Relaxed structures: Fm-3m Ag(110) on Pnnm Ti2Se(100)

9 cells of Ag(110) on 2 of Ti2Se(100), with [1-11] along [001]; the film is strained by −3.0% and −3.4% in the plane and +3.9% along its normal. The learned potential PET-MAD placed the film on the substrate, for up to three pairs of terminations. DFT then relaxed up to 6 Å on each side of the interface, with the rest of the substrate held and the rest of the film rigid, and the same atoms of each slab alone.

The interface (Ag72Se24Ti48), relaxed in r2SCAN+rVV10:
144
Lattice="6.8621 0 0 0 14.4875 0 0 0 36" pbc="T T F"
Se 1.715 8.29 6.519
Se 5.146 8.29 6.519
Se 3.43 1.246 6.852
Se 6.861 1.246 6.852
Se 1.712 4.906 7.183
Se 5.144 4.906 7.183
Ti 0 9.911 7.474
Ti 3.431 9.911 7.474
Ti 3.43 6.783 7.86
Ti 6.861 6.783 7.86
Ti 0.001 13.407 8.221
Ti 3.432 13.407 8.221
Ti 3.428 3.456 8.456
Ti 6.859 3.456 8.456
Se 1.716 11.486 8.491
Se 5.147 11.486 8.491
Ti 1.715 1.07 8.611
Ti 5.146 1.07 8.611
Ti 1.715 8.741 9.161
Ti 5.146 8.741 9.161
Ti 1.712 5.599 9.787
Ti 5.143 5.599 9.787
Se 1.713 2.976 10.288
Se 5.144 2.976 10.288
Ti 1.715 13.319 10.434
Ti 5.146 13.319 10.434
Ti 3.43 10.989 10.473
Ti 6.861 10.989 10.473
Ti 3.43 1.047 10.85
Ti 6.861 1.047 10.85
Ti 3.428 7.522 11.138
Ti 6.859 7.522 11.138
Se 1.714 9.428 11.633
Se 5.146 9.428 11.633
Ti 3.429 4.273 11.685
Ti 6.861 4.273 11.685
Se 3.427 13.211 12.284
Se 6.857 13.211 12.294
Se 1.718 6.006 12.453
Se 5.146 6.006 12.455
Se 0.006 2.19 13.116
Se 3.436 2.183 13.11
Ti 1.703 11.491 13.091
Ti 5.141 11.491 13.087
Ti 1.71 0.3 13.549
Ti 5.151 0.308 13.556
Ti 1.703 8.321 14.034
Ti 5.156 8.326 14.005
Ti 1.742 3.787 14.24
Ti 5.15 3.802 14.246
Ti 0.007 6.156 14.336
Ti 3.429 6.119 14.366
Se 3.413 10.241 14.532
Se 6.851 10.202 14.549
Ti 3.43 12.928 14.859
Ti 6.838 12.891 14.879
Ti 3.459 1.587 15.583
Ti 6.813 1.613 15.61
Se 0.045 4.266 16.078
Se 3.437 4.153 16.185
Ti 3.549 8.299 16.256
Ti 5.144 10.849 16.345
Ti 1.644 10.782 16.384
Ti 6.786 8.33 16.501
Ti 1.824 6.134 16.637
Ti 5.139 6.022 16.669
Ti 5.13 14.201 16.716
Ti 1.703 14.261 16.664
Ti 1.538 2.704 17.405
Se 3.34 12.355 17.371
Se 0.014 12.512 17.457
Ti 5.334 3.031 17.552
Ag 3.642 1.264 18.398
Ag 1.992 8.616 18.474
Ag 4.761 7.825 18.686
Ag 6.742 0.913 18.843
Ag 0.224 6.064 18.833
Ag 6.57 10.156 18.789
Ag 2.604 4.367 19.169
Ag 4.671 12.191 19.536
Ag 2.219 13.762 19.526
Ag 0.032 3.472 20.092
Ag 4.845 5.296 20.244
Ag 2.035 11.042 20.307
Ag 2.463 6.779 20.496
Ag 2.23 1.887 20.607
Ag 4.635 0.266 20.725
Ag 0.032 8.204 20.658
Ag 4.474 9.725 20.662
Ag 0.003 13.066 20.843
Ag 4.684 2.81 21.84
Ag 2.363 4.299 22.01
Ag 0.068 5.782 22.021
Ag 0.033 1.117 22.088
Ag 4.617 7.386 22.144
Ag 6.8 10.616 22.101
Ag 2.279 9.007 22.178
Ag 4.502 12.246 22.222
Ag 2.291 13.904 22.238
Ag 2.363 1.898 23.529
Ag 4.611 0.284 23.577
Ag 0.039 3.443 23.552
Ag 4.613 5.013 23.567
Ag 2.303 6.608 23.587
Ag 0.008 8.221 23.61
Ag 4.567 9.834 23.624
Ag 2.24 11.446 23.579
Ag 6.845 13.099 23.65
Ag 0.013 1.014 25.094
Ag 4.588 2.623 25.094
Ag 2.301 4.233 25.094
Ag 0.013 5.843 25.094
Ag 4.588 7.452 25.094
Ag 2.301 9.062 25.094
Ag 0.013 10.672 25.094
Ag 4.588 12.282 25.094
Ag 2.301 13.891 25.094
Ag 4.588 0.207 26.582
Ag 2.301 1.816 26.582
Ag 0.013 3.426 26.582
Ag 4.588 5.036 26.582
Ag 2.301 6.646 26.582
Ag 0.013 8.255 26.582
Ag 4.588 9.865 26.582
Ag 2.301 11.475 26.582
Ag 0.013 13.084 26.582
Ag 0.012 1.011 28.114
Ag 4.587 2.621 28.114
Ag 2.299 4.231 28.114
Ag 0.012 5.84 28.114
Ag 4.587 7.45 28.114
Ag 2.299 9.06 28.114
Ag 0.012 10.669 28.114
Ag 4.587 12.279 28.114
Ag 2.299 13.889 28.114
Ag 4.585 0.205 29.536
Ag 2.297 1.815 29.536
Ag 0.01 3.425 29.536
Ag 4.585 5.035 29.536
Ag 2.297 6.644 29.536
Ag 0.01 8.254 29.536
Ag 4.585 9.864 29.536
Ag 2.297 11.473 29.536
Ag 0.01 13.083 29.536

The strained slab of Fm-3m Ag(110) alone (Ag72), relaxed in r2SCAN+rVV10:
72
Lattice="6.8621 0 0 0 14.4875 0 0 0 24" pbc="T T F"
Ag 0.01 1.014 6.79
Ag 4.584 2.623 6.791
Ag 2.299 4.236 6.792
Ag 0.013 5.848 6.792
Ag 4.587 7.456 6.792
Ag 2.297 9.062 6.792
Ag 0.009 10.671 6.791
Ag 4.585 12.282 6.791
Ag 2.299 13.894 6.791
Ag 4.586 0.21 8.227
Ag 2.298 1.82 8.226
Ag 0.011 3.43 8.223
Ag 4.587 5.04 8.225
Ag 2.3 6.65 8.229
Ag 0.011 8.259 8.23
Ag 4.585 9.868 8.228
Ag 2.297 11.478 8.225
Ag 0.011 13.087 8.224
Ag 0.011 1.015 9.771
Ag 4.587 2.625 9.771
Ag 2.299 4.234 9.771
Ag 0.011 5.843 9.772
Ag 4.586 7.453 9.774
Ag 2.299 9.064 9.774
Ag 0.012 10.674 9.773
Ag 4.586 12.283 9.772
Ag 2.298 13.892 9.771
Ag 4.586 0.21 11.238
Ag 2.299 1.819 11.238
Ag 0.012 3.429 11.239
Ag 4.586 5.038 11.239
Ag 2.299 6.648 11.239
Ag 0.012 8.258 11.239
Ag 4.587 9.869 11.239
Ag 2.299 11.479 11.24
Ag 0.011 13.088 11.239
Ag 0.012 1.015 12.755
Ag 4.586 2.624 12.755
Ag 2.299 4.234 12.755
Ag 0.012 5.844 12.755
Ag 4.586 7.454 12.755
Ag 2.299 9.063 12.755
Ag 0.012 10.673 12.755
Ag 4.586 12.283 12.755
Ag 2.299 13.892 12.755
Ag 4.587 0.208 14.243
Ag 2.299 1.817 14.243
Ag 0.012 3.427 14.243
Ag 4.587 5.037 14.243
Ag 2.299 6.647 14.243
Ag 0.012 8.256 14.243
Ag 4.587 9.866 14.243
Ag 2.299 11.476 14.243
Ag 0.012 13.085 14.243
Ag 0.01 1.012 15.775
Ag 4.585 2.622 15.775
Ag 2.298 4.232 15.775
Ag 0.01 5.841 15.775
Ag 4.585 7.451 15.775
Ag 2.298 9.061 15.775
Ag 0.01 10.671 15.775
Ag 4.585 12.28 15.775
Ag 2.298 13.89 15.775
Ag 4.583 0.206 17.196
Ag 2.296 1.816 17.196
Ag 0.008 3.426 17.196
Ag 4.583 5.036 17.196
Ag 2.296 6.645 17.196
Ag 0.008 8.255 17.196
Ag 4.583 9.865 17.196
Ag 2.296 11.474 17.196
Ag 0.008 13.084 17.196

The interface (Ag72Se24Ti48), relaxed in r2SCAN+rVV10:
144
Lattice="6.8621 0 0 0 14.4875 0 0 0 38.4" pbc="T T F"
Se 1.715 8.318 7.521
Se 5.146 8.318 7.521
Se 1.713 4.932 8.182
Se 5.144 4.932 8.182
Ti 3.43 9.937 8.494
Ti 6.861 9.937 8.494
Ti 3.43 6.818 8.855
Ti 6.861 6.818 8.855
Ti 3.429 13.472 9.317
Ti 6.86 13.472 9.317
Ti 1.715 1.139 9.494
Ti 5.146 1.139 9.494
Se 1.715 11.508 9.515
Se 5.146 11.508 9.515
Ti 3.429 3.616 9.563
Ti 6.86 3.616 9.563
Ti 1.715 8.758 10.167
Ti 5.146 8.758 10.167
Ti 1.713 5.609 10.787
Ti 5.144 5.609 10.787
Se 1.713 2.973 11.302
Se 5.144 2.973 11.302
Ti 1.715 13.351 11.441
Ti 5.146 13.351 11.441
Ti 3.43 10.994 11.478
Ti 6.861 10.994 11.478
Ti 0 1.061 11.762
Ti 3.432 1.061 11.762
Ti 3.428 7.533 12.145
Ti 6.859 7.533 12.145
Se 1.714 9.433 12.635
Se 5.145 9.433 12.635
Ti 3.43 4.272 12.708
Ti 6.861 4.272 12.708
Se 0 13.243 13.302
Se 3.431 13.243 13.302
Se 1.716 6 13.419
Se 5.147 6 13.419
Se 0.007 2.161 14.089
Se 3.441 2.163 14.091
Ti 1.71 11.508 14.088
Ti 5.146 11.512 14.08
Ti 1.719 0.307 14.581
Ti 5.148 0.301 14.562
Ti 1.719 8.314 14.999
Ti 5.128 8.313 14.98
Ti 1.728 3.747 15.248
Ti 5.171 3.729 15.252
Ti 0.018 6.114 15.316
Ti 3.418 6.119 15.311
Se 0.001 10.227 15.527
Se 3.412 10.234 15.517
Ti 0.013 12.902 15.887
Ti 3.428 12.897 15.914
Ti 0.047 1.604 16.588
Ti 3.425 1.601 16.591
Se 0.06 4.221 17.126
Se 3.431 4.203 17.102
Ti 6.718 8.259 17.246
Ti 3.545 8.373 17.348
Ti 5.116 10.849 17.311
Ti 1.719 10.74 17.401
Ti 5.137 6.038 17.501
Ti 1.766 6.136 17.665
Ti 1.74 14.186 17.797
Ti 5.154 14.198 17.764
Ti 5.199 2.827 18.371
Se 6.856 12.384 18.433
Se 3.424 12.361 18.526
Ti 1.782 3.014 18.631
Se 0.074 1.137 19.221
Se 3.441 1.12 19.211
Ag 1.497 8.43 19.36
Ag 3.889 7.098 19.689
Ag 5.691 9.24 19.664
Ag 6.546 6.394 19.751
Ag 4.369 4.387 20.346
Ag 3.211 10.158 20.409
Ag 0.715 11.386 20.717
Ag 5.191 13.226 20.692
Ag 1.934 5.418 20.756
Ag 6.855 3.574 21.104
Ag 5.111 1.328 21.914
Ag 2.656 2.859 21.872
Ag 0.523 9.03 21.981
Ag 0.629 14.163 21.983
Ag 2.912 7.732 22.122
Ag 5.211 10.823 22.116
Ag 2.891 12.537 22.064
Ag 5.26 6.171 22.155
Ag 5.142 3.661 23.416
Ag 2.876 0.493 23.461
Ag 0.556 2.064 23.485
Ag 2.867 5.226 23.471
Ag 0.637 6.794 23.547
Ag 2.862 10.112 23.501
Ag 0.598 11.717 23.527
Ag 5.176 13.369 23.492
Ag 5.183 8.494 23.609
Ag 5.16 1.265 24.978
Ag 2.873 2.862 24.962
Ag 0.575 4.436 24.968
Ag 5.161 6.041 25.004
Ag 2.877 7.677 25.013
Ag 0.606 9.301 24.976
Ag 5.169 10.928 25.009
Ag 2.886 12.53 25.002
Ag 0.597 14.14 24.991
Ag 2.878 0.443 26.48
Ag 0.59 2.053 26.48
Ag 5.165 3.662 26.48
Ag 2.878 5.272 26.48
Ag 0.59 6.882 26.48
Ag 5.165 8.491 26.48
Ag 2.878 10.101 26.48
Ag 0.59 11.711 26.48
Ag 5.165 13.32 26.48
Ag 5.165 1.246 27.969
Ag 2.878 2.855 27.969
Ag 0.59 4.465 27.969
Ag 5.165 6.075 27.969
Ag 2.878 7.684 27.969
Ag 0.59 9.294 27.969
Ag 5.165 10.904 27.969
Ag 2.878 12.514 27.969
Ag 0.59 14.123 27.969
Ag 2.877 0.44 29.5
Ag 0.589 2.05 29.5
Ag 5.164 3.66 29.5
Ag 2.877 5.269 29.5
Ag 0.589 6.879 29.5
Ag 5.164 8.489 29.5
Ag 2.877 10.099 29.5
Ag 0.589 11.708 29.5
Ag 5.164 13.318 29.5
Ag 5.162 1.244 30.922
Ag 2.874 2.854 30.922
Ag 0.587 4.464 30.922
Ag 5.162 6.073 30.922
Ag 2.874 7.683 30.922
Ag 0.587 9.293 30.922
Ag 5.162 10.902 30.922
Ag 2.874 12.512 30.922
Ag 0.587 14.122 30.922

The interface (Ag72Se24Ti48), relaxed in r2SCAN+rVV10:
144
Lattice="6.8621 0 0 0 14.4875 0 0 0 38.4" pbc="T T F"
Se 3.429 2.146 7.612
Se 6.86 2.146 7.612
Ti 1.714 11.96 7.884
Ti 5.145 11.96 7.884
Ti 1.713 0.341 8.437
Ti 5.144 0.341 8.437
Ti 1.712 8.312 8.707
Ti 5.143 8.312 8.707
Ti 1.714 3.584 8.898
Ti 5.145 3.584 8.898
Ti 3.428 6.144 8.898
Ti 6.859 6.144 8.898
Se 3.429 10.303 8.88
Se 6.861 10.303 8.88
Ti 3.429 12.963 9.599
Ti 6.86 12.963 9.599
Ti 0 1.626 10.226
Ti 3.431 1.626 10.226
Se 3.43 4.266 10.663
Se 6.861 4.266 10.663
Ti 3.43 8.395 10.821
Ti 6.861 8.395 10.821
Ti 1.715 10.745 10.861
Ti 5.146 10.745 10.861
Ti 1.716 6.179 11.16
Ti 5.147 6.179 11.16
Ti 1.714 14.195 11.584
Ti 5.145 14.195 11.584
Ti 1.716 2.979 12.101
Ti 5.147 2.979 12.101
Se 3.43 12.292 12.056
Se 6.861 12.292 12.056
Se 1.716 8.482 12.714
Se 5.147 8.482 12.714
Se 0 1.244 12.822
Se 3.431 1.244 12.822
Se 1.716 5.08 13.496
Se 5.145 5.078 13.499
Ti 0.002 10.217 13.489
Ti 3.429 10.217 13.491
Ti 0 6.938 13.996
Ti 3.431 6.947 13.982
Ti 0.009 13.46 14.328
Ti 3.427 13.461 14.329
Ti 5.146 1.177 14.746
Ti 0.009 3.527 14.733
Ti 3.421 3.536 14.726
Ti 1.714 1.184 14.753
Se 1.711 11.518 14.881
Se 5.153 11.51 14.871
Ti 1.71 8.852 15.323
Ti 5.149 8.855 15.337
Ti 1.695 5.666 15.985
Ti 5.164 5.675 15.991
Se 1.707 3.038 16.633
Se 5.151 3.035 16.582
Ti 1.716 13.433 16.604
Ti 5.173 13.426 16.558
Ti 0 11.005 16.69
Ti 3.435 10.972 16.655
Ti 0.012 1.161 17.192
Ti 3.45 1.158 17.162
Ti 3.443 7.688 17.2
Ti 6.842 7.679 17.227
Ti 3.437 4.431 17.861
Se 1.712 9.56 17.94
Se 5.14 9.559 17.977
Ti 6.812 4.255 18.103
Se 3.471 13.013 18.28
Se 6.853 13.081 18.36
Se 1.719 6.253 18.497
Se 5.117 6.18 18.55
Ag 2.358 0.501 19.852
Ag 0.01 1.942 19.967
Ag 4.307 2.923 20.05
Ag 2.043 4.533 20.479
Ag 4.464 8.152 20.495
Ag 6.708 11.311 20.473
Ag 2.157 9.697 20.563
Ag 6.76 6.444 20.666
Ag 4.449 12.974 20.668
Ag 0.051 13.963 21.654
Ag 4.342 5.535 21.836
Ag 4.512 0.896 21.914
Ag 2.113 2.295 21.93
Ag 6.588 3.931 21.896
Ag 2.139 12.153 21.926
Ag 2.183 7.256 21.98
Ag 6.743 8.911 21.976
Ag 4.446 10.513 21.974
Ag 2.178 0.008 23.427
Ag 4.385 3.229 23.448
Ag 2.087 4.799 23.387
Ag 6.691 6.434 23.436
Ag 4.444 8.047 23.412
Ag 6.75 11.365 23.393
Ag 4.493 12.946 23.441
Ag 6.72 1.619 23.456
Ag 2.163 9.703 23.459
Ag 4.439 0.832 24.93
Ag 2.132 2.433 24.92
Ag 6.697 4.041 24.902
Ag 4.409 5.653 24.895
Ag 2.136 7.257 24.912
Ag 6.725 8.894 24.904
Ag 4.458 10.491 24.904
Ag 2.171 12.101 24.912
Ag 6.747 13.706 24.919
Ag 2.147 0.024 26.404
Ag 6.721 1.634 26.404
Ag 4.434 3.244 26.404
Ag 2.147 4.853 26.404
Ag 6.721 6.463 26.404
Ag 4.434 8.073 26.404
Ag 2.147 9.682 26.404
Ag 6.721 11.292 26.404
Ag 4.434 12.902 26.404
Ag 4.434 0.827 27.893
Ag 2.147 2.437 27.893
Ag 6.721 4.046 27.893
Ag 4.434 5.656 27.893
Ag 2.147 7.266 27.893
Ag 6.721 8.875 27.893
Ag 4.434 10.485 27.893
Ag 2.147 12.095 27.893
Ag 6.721 13.705 27.893
Ag 2.145 0.022 29.425
Ag 6.72 1.631 29.425
Ag 4.433 3.241 29.425
Ag 2.145 4.851 29.425
Ag 6.72 6.46 29.425
Ag 4.433 8.07 29.425
Ag 2.145 9.68 29.425
Ag 6.72 11.29 29.425
Ag 4.433 12.899 29.425
Ag 4.431 0.826 30.846
Ag 2.143 2.435 30.846
Ag 6.718 4.045 30.846
Ag 4.431 5.655 30.846
Ag 2.143 7.264 30.846
Ag 6.718 8.874 30.846
Ag 4.431 10.484 30.846
Ag 2.143 12.094 30.846
Ag 6.718 13.703 30.846
